Relaxed structures from a DFT study of W on Ti's site at the I2 stacking fault on (0001) in Ti (P63/mmc)

They can include metastable forms and reference structures, such as a clean host or a free molecule. Learned potentials proposed many of the starting structures, and made any amorphous part.

A guest at one site (Ti119W), relaxed in r2SCAN:
120
Lattice="8.8077 -5.0851 0 0 10.1703 0 -1.468 -0.8475 23.2781" pbc="T T T"
Ti 5.886 -3.398 2.282
Ti 1.483 -0.856 2.278
Ti 7.326 -0.855 2.286
Ti 4.404 -0.832 2.286
Ti 0 1.712 2.278
Ti 2.922 1.687 2.283
Ti 5.885 1.687 2.286
Ti 1.481 4.23 2.286
Ti 7.325 4.229 2.279
Ti 4.404 4.253 2.286
Ti 0 6.796 2.282
Ti 2.922 6.773 2.286
Ti 4.405 -2.544 4.582
Ti 7.342 -2.545 4.609
Ti 0 0 4.589
Ti 2.932 -0.003 4.609
Ti 5.871 0 4.611
Ti 1.464 2.541 4.609
Ti 4.401 2.541 4.581
Ti 7.339 2.546 4.608
Ti -0.001 5.087 4.582
Ti 2.935 5.084 4.611
Ti 5.874 5.083 4.608
Ti 1.467 7.631 4.609
Ti 5.844 -3.375 6.925
Ti 4.393 -0.867 6.933
Ti 1.422 -0.822 6.941
Ti 7.36 -0.847 6.933
Ti -0.001 1.642 6.941
Ti 2.961 1.71 6.925
Ti 5.859 1.712 6.932
Ti 1.445 4.238 6.933
Ti 4.412 4.218 6.932
Ti 7.384 4.263 6.94
Ti -0.001 6.748 6.925
Ti 2.947 6.797 6.933
Ti 4.408 -2.547 9.28
Ti 7.343 -2.545 9.253
W -0.002 -0.001 9.28
Ti 2.93 -0.003 9.253
Ti 5.87 -0.001 9.253
Ti 1.462 2.539 9.253
Ti 4.396 2.538 9.279
Ti 7.338 2.547 9.252
Ti -0.002 5.091 9.28
Ti 2.935 5.084 9.253
Ti 5.875 5.081 9.252
Ti 1.468 7.631 9.253
Ti 7.346 -4.24 11.584
Ti 2.94 -1.697 11.614
Ti 5.886 -1.698 11.606
Ti 1.465 0.846 11.585
Ti 4.394 0.84 11.606
Ti 7.339 0.861 11.606
Ti 0 3.394 11.614
Ti 2.925 3.385 11.606
Ti 5.871 3.39 11.612
Ti 1.472 5.947 11.606
Ti 4.415 5.926 11.606
Ti 0.001 8.482 11.584
Ti 5.879 -3.392 13.94
Ti 1.466 -0.845 13.933
Ti 4.407 -0.85 13.949
Ti 0.001 1.692 13.933
Ti 2.93 1.692 13.942
Ti 5.869 1.696 13.949
Ti 1.468 4.242 13.949
Ti 4.403 4.235 13.949
Ti 7.344 4.24 13.934
Ti 0.002 6.788 13.94
Ti 7.342 -0.844 13.951
Ti 2.941 6.78 13.951
Ti 7.341 -4.234 16.277
Ti 2.935 -1.69 16.279
Ti 5.869 -1.697 16.279
Ti 1.464 0.846 16.278
Ti 4.408 0.846 16.278
Ti 7.341 0.852 16.278
Ti 0.004 3.386 16.279
Ti 2.937 3.394 16.278
Ti 5.871 3.39 16.279
Ti 1.465 5.931 16.279
Ti 4.408 5.931 16.278
Ti 0.004 8.475 16.277
Ti 5.872 -3.39 18.595
Ti 1.468 -0.847 18.595
Ti 4.404 -0.847 18.597
Ti 7.34 -0.848 18.588
Ti 0 1.695 18.595
Ti 2.936 1.695 18.587
Ti 5.872 1.695 18.597
Ti 1.468 4.238 18.597
Ti 4.404 4.238 18.597
Ti 7.341 4.238 18.586
Ti 0 6.781 18.595
Ti 2.936 6.781 18.588
Ti 7.34 -4.246 20.918
Ti 2.936 -1.703 20.919
Ti 5.879 -1.691 20.919
Ti 7.34 0.839 20.918
Ti 1.475 0.852 20.918
Ti 4.397 0.852 20.919
Ti -0.007 3.394 20.919
Ti 2.936 3.382 20.919
Ti 5.88 3.395 20.918
Ti 1.476 5.937 20.919
Ti 4.396 5.937 20.918
Ti -0.007 8.479 20.918
Ti 5.871 -3.39 23.232
Ti 1.468 -0.847 23.232
Ti 4.404 -0.848 23.233
Ti 7.339 -0.848 23.248
Ti 0.001 1.695 23.232
Ti 2.936 1.695 23.248
Ti 5.872 1.695 23.231
Ti 1.468 4.238 23.233
Ti 4.404 4.238 23.231
Ti 0 6.78 23.232
Ti 2.935 6.78 23.248
Ti 7.34 4.238 23.251

A guest at one site (Ti119W), relaxed in r2SCAN:
120
Lattice="8.8077 -5.0851 0 0 10.1703 0 -1.468 -0.8475 23.2781" pbc="T T T"
Ti 5.857 -3.386 2.299
Ti 4.411 -0.863 2.281
Ti 1.453 -0.843 2.285
Ti 7.356 -0.846 2.27
Ti -0.004 1.68 2.285
Ti 2.951 1.704 2.255
Ti 5.862 1.702 2.289
Ti 4.405 4.225 2.289
Ti 7.351 4.244 2.279
Ti 1.458 4.251 2.281
Ti -0.004 6.766 2.299
Ti 2.946 6.794 2.27
Ti 4.388 -2.535 4.619
Ti 7.342 -2.537 4.594
Ti -0.013 -0.008 4.614
Ti 2.943 0.032 4.575
Ti 5.901 -0.018 4.578
Ti 1.5 2.533 4.575
Ti 4.359 2.517 4.605
Ti 7.328 2.549 4.602
Ti -0.002 5.068 4.619
Ti 2.935 5.12 4.578
Ti 5.871 5.072 4.602
Ti 1.474 7.627 4.594
Ti 5.868 -3.398 6.922
Ti 7.307 -0.855 6.934
Ti 1.493 -0.847 6.918
Ti 4.373 -0.794 6.921
W 2.825 1.631 6.92
Ti 0.013 1.717 6.918
Ti 5.827 1.673 6.919
Ti 1.499 4.184 6.921
Ti 4.362 4.21 6.919
Ti 7.321 4.227 6.931
Ti -0.009 6.781 6.922
Ti 2.913 6.756 6.934
Ti 4.405 -2.522 9.248
Ti 0.001 0.001 9.245
Ti 4.392 2.536 9.25
Ti 0.018 5.076 9.248
Ti 7.348 -2.554 9.267
Ti 2.945 0.007 9.265
Ti 5.893 -0.008 9.282
Ti 1.479 2.547 9.265
Ti 7.324 2.534 9.254
Ti 2.939 5.107 9.282
Ti 5.856 5.076 9.254
Ti 1.462 7.64 9.267
Ti 7.347 -4.238 11.608
Ti 2.945 -1.693 11.608
Ti 5.874 -1.694 11.619
Ti 1.466 0.847 11.603
Ti 4.409 0.853 11.605
Ti 7.35 0.854 11.612
Ti 0.006 3.397 11.608
Ti 2.943 3.392 11.605
Ti 5.867 3.387 11.601
Ti 1.47 5.934 11.619
Ti 4.414 5.938 11.612
Ti 0.003 8.481 11.608
Ti 1.471 -0.85 13.948
Ti 0 1.699 13.948
Ti 2.943 1.699 13.946
Ti 7.345 4.241 13.945
Ti 5.879 -3.392 13.953
Ti 4.405 -0.842 13.952
Ti 7.35 -0.841 13.951
Ti 5.877 1.695 13.95
Ti 1.473 4.236 13.952
Ti 4.407 4.242 13.95
Ti 0.002 6.787 13.953
Ti 2.946 6.786 13.951
Ti 7.344 -4.24 16.283
Ti 2.939 -1.696 16.282
Ti 5.879 -1.691 16.277
Ti 7.344 0.846 16.284
Ti 1.475 0.852 16.274
Ti 4.405 0.852 16.282
Ti 0.001 3.394 16.282
Ti 2.94 3.388 16.282
Ti 5.879 3.394 16.274
Ti 1.475 5.937 16.277
Ti 4.404 5.937 16.284
Ti 0 8.48 16.283
Ti 5.874 -3.382 18.594
Ti 1.47 -0.839 18.591
Ti 4.413 -0.849 18.592
Ti 7.337 -0.849 18.602
Ti 0.009 1.693 18.591
Ti 2.932 1.693 18.6
Ti 5.875 1.704 18.593
Ti 1.471 4.246 18.592
Ti 4.413 4.236 18.593
Ti 7.336 4.236 18.6
Ti 0.008 6.778 18.594
Ti 2.933 6.778 18.602
Ti 7.341 -4.229 20.914
Ti 2.939 -1.686 20.914
Ti 5.867 -1.699 20.928
Ti 1.463 0.845 20.929
Ti 4.414 0.845 20.914
Ti 7.341 0.857 20.917
Ti 0.009 3.388 20.914
Ti 2.939 3.4 20.914
Ti 5.866 3.387 20.928
Ti 1.462 5.93 20.928
Ti 4.413 5.929 20.917
Ti 0.008 8.472 20.914
Ti 2.948 -3.386 23.228
Ti 5.87 -3.401 23.243
Ti 1.468 -0.864 23.236
Ti -1.458 -0.842 23.227
Ti 4.396 -0.839 23.238
Ti -0.014 1.704 23.236
Ti 2.951 1.704 23.222
Ti 5.874 1.686 23.244
Ti -1.458 4.246 23.228
Ti 1.471 4.227 23.238
Ti 4.397 4.244 23.244
Ti -0.011 6.784 23.243

A guest at one site (Ti119W), relaxed in r2SCAN:
120
Lattice="8.8077 -5.0851 0 0 10.1703 0 -1.468 -0.8475 23.2781" pbc="T T T"
Ti 5.852 -3.379 2.274
Ti 7.344 -0.856 2.29
Ti 1.44 -0.832 2.268
Ti 4.395 -0.847 2.29
Ti 0 1.663 2.268
Ti 2.955 1.706 2.274
Ti 5.877 1.703 2.29
Ti 1.464 4.229 2.29
Ti 4.413 4.238 2.29
Ti 7.368 4.254 2.269
Ti -0.001 6.757 2.274
Ti 2.93 6.788 2.29
Ti 7.352 -2.575 4.596
Ti 4.406 -2.545 4.594
W 0.002 0.001 4.584
Ti 2.901 0.004 4.596
Ti 5.871 0 4.597
Ti 1.454 2.511 4.596
Ti 4.4 2.541 4.594
Ti 7.361 2.57 4.597
Ti -0.001 5.088 4.594
Ti 2.935 5.085 4.597
Ti 5.906 5.09 4.597
Ti 1.446 7.654 4.596
Ti 5.848 -3.379 6.931
Ti 4.39 -0.851 6.917
Ti 7.347 -0.858 6.917
Ti 1.432 -0.829 6.925
Ti -0.002 1.655 6.925
Ti 2.955 1.706 6.929
Ti 5.875 1.706 6.917
Ti 1.458 4.227 6.917
Ti 4.415 4.235 6.917
Ti 7.371 4.256 6.926
Ti -0.002 6.754 6.931
Ti 2.93 6.791 6.917
Ti 5.87 -0.001 9.246
Ti 2.934 5.084 9.246
Ti 4.4 -2.542 9.266
Ti 7.34 -2.544 9.263
Ti -0.002 -0.001 9.275
Ti 2.933 -0.002 9.263
Ti 1.465 2.541 9.263
Ti 4.404 2.543 9.265
Ti 7.337 2.543 9.263
Ti -0.001 5.081 9.266
Ti 5.871 5.082 9.263
Ti 1.467 7.629 9.263
Ti 7.336 -4.234 11.619
Ti 2.933 -1.692 11.612
Ti 5.873 -1.692 11.608
Ti 4.408 0.847 11.608
Ti 7.339 0.847 11.608
Ti 1.474 0.851 11.619
Ti 0.002 3.386 11.612
Ti 2.937 3.394 11.608
Ti 5.876 3.392 11.612
Ti 1.471 5.932 11.608
Ti 4.403 5.932 11.608
Ti 0.001 8.47 11.619
Ti 5.87 -3.388 13.949
Ti 4.405 -0.846 13.949
Ti 7.34 -0.848 13.947
Ti 2.94 1.698 13.948
Ti 5.874 1.696 13.948
Ti 1.47 4.237 13.949
Ti 4.406 4.24 13.948
Ti 0.001 6.777 13.949
Ti 2.936 6.781 13.947
Ti 1.47 -0.847 13.952
Ti 0.001 1.696 13.952
Ti 7.34 4.238 13.95
Ti 7.34 -4.239 16.281
Ti 2.938 -1.698 16.281
Ti 5.875 -1.693 16.281
Ti 1.472 0.85 16.281
Ti 4.402 0.849 16.281
Ti 7.341 0.845 16.28
Ti -0.001 3.393 16.281
Ti 2.936 3.388 16.281
Ti 5.874 3.391 16.28
Ti 1.472 5.934 16.281
Ti 4.402 5.935 16.28
Ti -0.001 8.476 16.281
Ti 5.871 -3.389 18.593
Ti 1.469 -0.847 18.593
Ti 4.404 -0.847 18.595
Ti 7.34 -0.848 18.599
Ti 0.001 1.696 18.593
Ti 2.937 1.696 18.599
Ti 5.872 1.694 18.592
Ti 1.468 4.238 18.595
Ti 4.403 4.238 18.592
Ti 7.34 4.238 18.6
Ti 0 6.779 18.593
Ti 2.935 6.781 18.599
Ti 7.34 -4.226 20.912
Ti 2.938 -1.689 20.921
Ti 5.866 -1.696 20.921
Ti 1.463 0.845 20.917
Ti 4.408 0.843 20.921
Ti 7.34 0.853 20.917
Ti 0.006 3.389 20.921
Ti 2.934 3.396 20.921
Ti 5.862 3.385 20.912
Ti 1.464 5.928 20.921
Ti 4.409 5.93 20.917
Ti 0.01 8.47 20.912
Ti 5.869 -3.388 23.237
Ti 7.34 -0.852 23.232
Ti 1.471 -0.846 23.237
Ti 0.003 1.697 23.237
Ti 2.94 1.697 23.232
Ti 5.872 1.692 23.237
Ti 4.401 4.239 23.237
Ti 7.34 4.238 23.22
Ti 0 6.776 23.237
Ti 2.932 6.782 23.232
Ti 4.404 -0.847 23.25
Ti 1.468 4.238 23.25

A guest at one site (Ti119W), relaxed in r2SCAN:
120
Lattice="8.8077 -5.0851 0 0 10.1703 0 -1.468 -0.8475 23.2781" pbc="T T T"
Ti 5.865 -3.393 2.28
Ti 1.484 -0.852 2.278
Ti 7.328 -0.854 2.281
Ti 4.394 -0.805 2.279
W 2.828 1.633 2.274
Ti 0.004 1.711 2.278
Ti 5.83 1.672 2.279
Ti 1.5 4.208 2.279
Ti 4.363 4.213 2.279
Ti 7.326 4.23 2.281
Ti -0.006 6.776 2.28
Ti 2.924 6.773 2.281
Ti 4.399 -2.529 4.579
Ti 7.344 -2.547 4.595
Ti -0.002 -0.001 4.577
Ti 2.948 0.024 4.598
Ti 5.9 -0.013 4.609
Ti 1.494 2.541 4.598
Ti 4.367 2.521 4.58
Ti 7.329 2.54 4.584
Ti 0.009 5.074 4.579
Ti 2.939 5.116 4.609
Ti 5.865 5.077 4.584
Ti 1.466 7.633 4.595
Ti 5.861 -3.388 6.914
Ti 4.409 -0.857 6.928
Ti 1.459 -0.844 6.923
Ti 7.351 -0.847 6.927
Ti -0.001 1.686 6.923
Ti 2.947 1.702 6.931
Ti 5.863 1.702 6.92
Ti 1.462 4.247 6.928
Ti 4.406 4.227 6.92
Ti 7.35 4.243 6.916
Ti -0.004 6.77 6.914
Ti 2.942 6.79 6.927
Ti 4.404 -2.543 9.266
Ti 7.339 -2.544 9.258
Ti 0.001 0.001 9.265
Ti 2.936 -0.006 9.265
Ti 5.872 0.005 9.262
Ti 1.463 2.546 9.265
Ti 4.407 2.544 9.273
Ti 7.342 2.543 9.255
Ti -0.001 5.086 9.266
Ti 2.94 5.083 9.262
Ti 5.873 5.087 9.255
Ti 1.466 7.628 9.258
Ti 7.342 -4.235 11.61
Ti 2.937 -1.694 11.613
Ti 5.876 -1.691 11.607
Ti 4.406 0.848 11.614
Ti 1.473 0.85 11.608
Ti 7.341 0.852 11.612
Ti 0.002 3.391 11.613
Ti 2.937 3.392 11.614
Ti 5.877 3.393 11.607
Ti 1.473 5.934 11.607
Ti 4.408 5.932 11.612
Ti 0.003 8.476 11.61
Ti 5.875 -3.382 13.948
Ti 1.471 -0.84 13.948
Ti 4.412 -0.849 13.949
Ti 0.008 1.694 13.948
Ti 5.875 1.703 13.95
Ti 1.47 4.245 13.949
Ti 4.413 4.236 13.95
Ti 7.338 4.237 13.95
Ti 0.008 6.779 13.948
Ti 7.337 -0.848 13.951
Ti 2.934 1.694 13.951
Ti 2.934 6.778 13.951
Ti 7.341 -4.233 16.278
Ti 2.939 -1.69 16.278
Ti 5.872 -1.697 16.288
Ti 1.467 0.847 16.291
Ti 4.411 0.847 16.278
Ti 7.342 0.853 16.28
Ti 0.006 3.39 16.278
Ti 2.939 3.397 16.278
Ti 5.871 3.39 16.29
Ti 1.467 5.933 16.288
Ti 4.41 5.932 16.28
Ti 0.005 8.474 16.278
Ti 5.871 -3.399 18.6
Ti 1.469 -0.86 18.594
Ti 4.399 -0.84 18.596
Ti 7.349 -0.84 18.591
Ti -0.011 1.702 18.594
Ti 2.949 1.703 18.586
Ti 5.874 1.689 18.603
Ti 1.472 4.23 18.596
Ti 4.4 4.243 18.603
Ti 7.349 4.243 18.591
Ti -0.008 6.784 18.6
Ti 2.947 6.784 18.591
Ti 7.339 -4.246 20.923
Ti 2.943 -1.704 20.918
Ti 5.885 -1.695 20.909
Ti 7.337 0.838 20.935
Ti 1.48 0.854 20.902
Ti 4.398 0.855 20.927
Ti -0.004 3.401 20.918
Ti 2.939 3.382 20.927
Ti 5.882 3.396 20.922
Ti 1.475 5.944 20.909
Ti 4.394 5.935 20.935
Ti -0.008 8.479 20.923
Ti 5.875 -3.39 23.234
Ti 4.437 -0.863 23.219
Ti 1.481 -0.819 23.229
Ti 0.031 1.692 23.229
Ti 2.894 1.671 23.249
Ti 5.862 1.698 23.246
Ti 4.401 4.228 23.246
Ti 1.471 4.274 23.219
Ti 0.002 6.783 23.234
Ti 2.926 -3.378 23.251
Ti -1.462 4.223 23.251
Ti 7.334 4.235 23.252

A guest at one site (Ti119W), relaxed in r2SCAN:
120
Lattice="8.8077 -5.0851 0 0 10.1703 0 -1.468 -0.8475 23.2781" pbc="T T T"
Ti 5.839 -3.376 2.296
Ti 7.349 -0.861 2.263
Ti 1.438 -0.847 2.287
Ti 4.401 -0.847 2.281
Ti -0.015 1.669 2.287
Ti 2.937 1.696 2.259
Ti 5.876 1.704 2.268
Ti 1.467 4.235 2.281
Ti 4.413 4.236 2.268
Ti 7.381 4.261 2.265
Ti -0.004 6.745 2.296
Ti 2.929 6.795 2.263
Ti 4.39 -2.543 4.602
Ti 7.332 -2.534 4.594
Ti -0.013 -0.008 4.606
Ti 2.935 0.008 4.588
Ti 5.881 -0.002 4.578
Ti 1.475 2.538 4.588
Ti 4.392 2.536 4.587
Ti 7.335 2.551 4.584
Ti -0.007 5.073 4.602
Ti 2.939 5.094 4.578
Ti 5.877 5.077 4.584
Ti 1.471 7.617 4.594
Ti 5.875 -3.399 6.925
Ti 1.478 -0.855 6.927
Ti 7.329 -0.852 6.927
Ti 4.403 -0.84 6.921
Ti -0.002 1.707 6.927
Ti 2.926 1.689 6.926
Ti 5.874 1.69 6.918
Ti 1.474 4.233 6.921
Ti 4.401 4.242 6.918
Ti 7.326 4.23 6.932
Ti -0.006 6.788 6.925
Ti 2.926 6.773 6.927
Ti 4.403 -2.542 9.257
Ti 7.336 -2.545 9.266
Ti -0.001 0 9.253
Ti 2.931 -0.002 9.266
Ti 5.868 -0.002 9.263
Ti 1.463 2.54 9.266
Ti 4.404 2.542 9.255
Ti 7.335 2.54 9.265
Ti 0 5.084 9.257
Ti 2.932 5.083 9.263
Ti 5.867 5.082 9.265
Ti 1.464 7.625 9.266
Ti 7.341 -4.24 11.608
Ti 2.937 -1.697 11.611
Ti 5.87 -1.695 11.617
Ti 1.466 0.846 11.616
Ti 4.403 0.849 11.61
Ti 7.34 0.845 11.608
Ti -0.001 3.392 11.611
Ti 2.937 3.388 11.61
Ti 5.87 3.389 11.616
Ti 1.467 5.931 11.617
Ti 4.402 5.934 11.608
Ti -0.002 8.477 11.608
Ti 5.871 -3.399 13.948
Ti 1.467 -0.855 13.949
Ti -0.007 1.699 13.949
Ti 5.871 1.686 13.948
Ti 4.395 4.241 13.948
Ti -0.008 6.784 13.948
Ti 4.396 -0.843 13.951
Ti 7.347 -0.844 13.952
Ti 2.942 1.699 13.953
Ti 1.468 4.228 13.951
Ti 7.346 4.241 13.954
Ti 2.942 6.785 13.952
Ti 7.34 -4.229 16.282
Ti 2.937 -1.69 16.288
Ti 5.865 -1.697 16.274
Ti 1.463 0.845 16.275
Ti 4.405 0.845 16.291
Ti 7.336 0.852 16.284
Ti 0.005 3.389 16.288
Ti 2.934 3.392 16.291
Ti 5.863 3.385 16.269
Ti 1.463 5.928 16.274
Ti 4.406 5.927 16.284
Ti 0.007 8.471 16.282
Ti 5.865 -3.378 18.593
Ti 4.416 -0.85 18.61
Ti 7.331 -0.86 18.588
Ti 1.468 -0.836 18.599
Ti 0.01 1.689 18.599
Ti 2.923 1.687 18.602
Ti 5.868 1.707 18.603
Ti 1.471 4.25 18.61
Ti 4.412 4.229 18.603
Ti 7.324 4.228 18.584
Ti 0.006 6.768 18.593
Ti 2.92 6.779 18.588
Ti 7.325 -4.264 20.91
Ti 2.932 -1.694 20.916
Ti 5.879 -1.71 20.936
Ti 1.468 0.847 20.939
Ti 7.336 0.812 20.9
Ti 4.409 0.856 20.929
Ti -0.001 3.386 20.916
Ti 2.946 3.39 20.929
Ti 5.913 3.414 20.933
Ti 1.459 5.946 20.936
Ti 4.371 5.947 20.9
Ti -0.031 8.475 20.91
Ti 2.951 -3.384 23.235
Ti 5.882 -3.437 23.235
Ti 1.467 -0.868 23.235
W -1.343 -0.776 23.238
Ti 4.41 -0.845 23.235
Ti -0.019 1.704 23.235
Ti 2.951 1.704 23.235
Ti 5.916 1.72 23.234
Ti -1.456 4.247 23.235
Ti 1.473 4.242 23.235
Ti 4.447 4.263 23.234
Ti -0.036 6.812 23.235
